Relaxed structures: Ccce AuSn4(001) on P63/mmc Co(0001)

1 cell of AuSn4(001) on 7 of Co(0001), with [110] along [5-4-10]; the film is strained by −0.1% and −4.2% in the plane and +2.5% along its normal. The learned potential PET-MAD placed the film on the substrate, for up to three pairs of terminations. DFT then relaxed up to 6 Å on each side of the interface, with the rest of the substrate held and the rest of the film rigid, and the same atoms of each slab alone.

The interface (4 Au, 42 Co and 16 Sn atoms), relaxed in r2SCAN+rVV10:
62
Lattice="-1.2331 6.4075 0 -4.9325 -4.2717 0 0 0 38.4" pbc="T T F"
Co -4.933 -2.848 7.255
Co -3.699 -0.712 7.255
Co -1.233 -0.712 7.255
Co -4.933 1.424 7.255
Co -2.466 1.424 7.255
Co -3.699 3.56 7.255
Co -1.233 3.56 7.255
Co -4.933 -1.424 9.256
Co -2.466 -1.424 9.256
Co -3.699 0.712 9.256
Co -1.233 0.712 9.256
Co -4.933 2.848 9.256
Co -2.466 2.848 9.256
Co -1.233 4.984 9.256
Co -4.933 -2.848 11.258
Co -3.699 -0.712 11.258
Co -1.233 -0.712 11.258
Co -4.933 1.424 11.258
Co -2.466 1.424 11.258
Co -3.699 3.56 11.258
Co -1.233 3.56 11.258
Co -4.936 -1.427 13.222
Co -2.462 -1.423 13.218
Co -3.697 0.715 13.219
Co -1.236 0.716 13.219
Co -2.464 2.848 13.226
Co -4.931 2.851 13.22
Co -1.232 4.979 13.216
Co -4.936 -2.846 15.289
Co -3.708 -0.717 15.254
Co -1.226 -0.694 15.266
Co -4.936 1.422 15.265
Co -2.473 1.432 15.293
Co -3.706 3.558 15.283
Co -1.24 3.561 15.302
Co -4.907 -1.425 17.229
Co -2.444 -1.388 17.161
Co -3.723 0.683 17.194
Co -4.953 2.806 17.226
Co -1.247 5.02 17.232
Co -1.248 0.719 17.251
Co -2.481 2.863 17.277
Sn -3.402 -2.233 19.396
Sn -2.897 1.364 19.527
Sn -1.06 3.671 19.51
Au -0.235 -0.054 19.639
Sn -2.318 -0.766 21.635
Sn -4.323 -3.671 22.269
Sn -5.454 -0.898 22.474
Au -3.12 3.39 23.48
Sn -1.133 -0.433 24.526
Sn -3.82 0.849 24.528
Sn -3.6 -2.569 25.66
Sn -1.357 2.987 25.661
Au -5.564 1.272 26.776
Sn -1.988 -1.151 27.799
Sn -2.972 1.569 27.795
Sn -4.576 -3.386 29.119
Sn -5.315 -0.461 29.13
Au -3.094 3.412 29.846
Sn -1.048 -0.742 31.184
Sn -3.907 1.168 31.193

The strained slab of Ccce AuSn4(001) alone (4 Au and 16 Sn atoms), relaxed in r2SCAN+rVV10:
20
Lattice="-1.2331 6.4075 0 -4.9325 -4.2717 0 0 0 25.6" pbc="T T F"
Sn -3.501 -2.954 6.655
Sn -1.483 3.297 6.658
Au -5.575 1.24 8.035
Sn -2.863 1.657 8.749
Sn -2.121 -1.315 8.75
Sn -4.434 -3.309 10.074
Sn -5.481 -0.622 10.072
Au -3.108 3.372 11.155
Sn -1.148 -0.472 12.235
Sn -3.834 0.809 12.237
Sn -3.615 -2.608 13.37
Sn -1.371 2.948 13.37
Au -5.578 1.233 14.485
Sn -2.002 -1.19 15.508
Sn -2.986 1.53 15.504
Sn -4.59 -3.425 16.828
Sn -5.329 -0.5 16.839
Au -3.108 3.373 17.555
Sn -1.062 -0.782 18.893
Sn -3.922 1.128 18.902
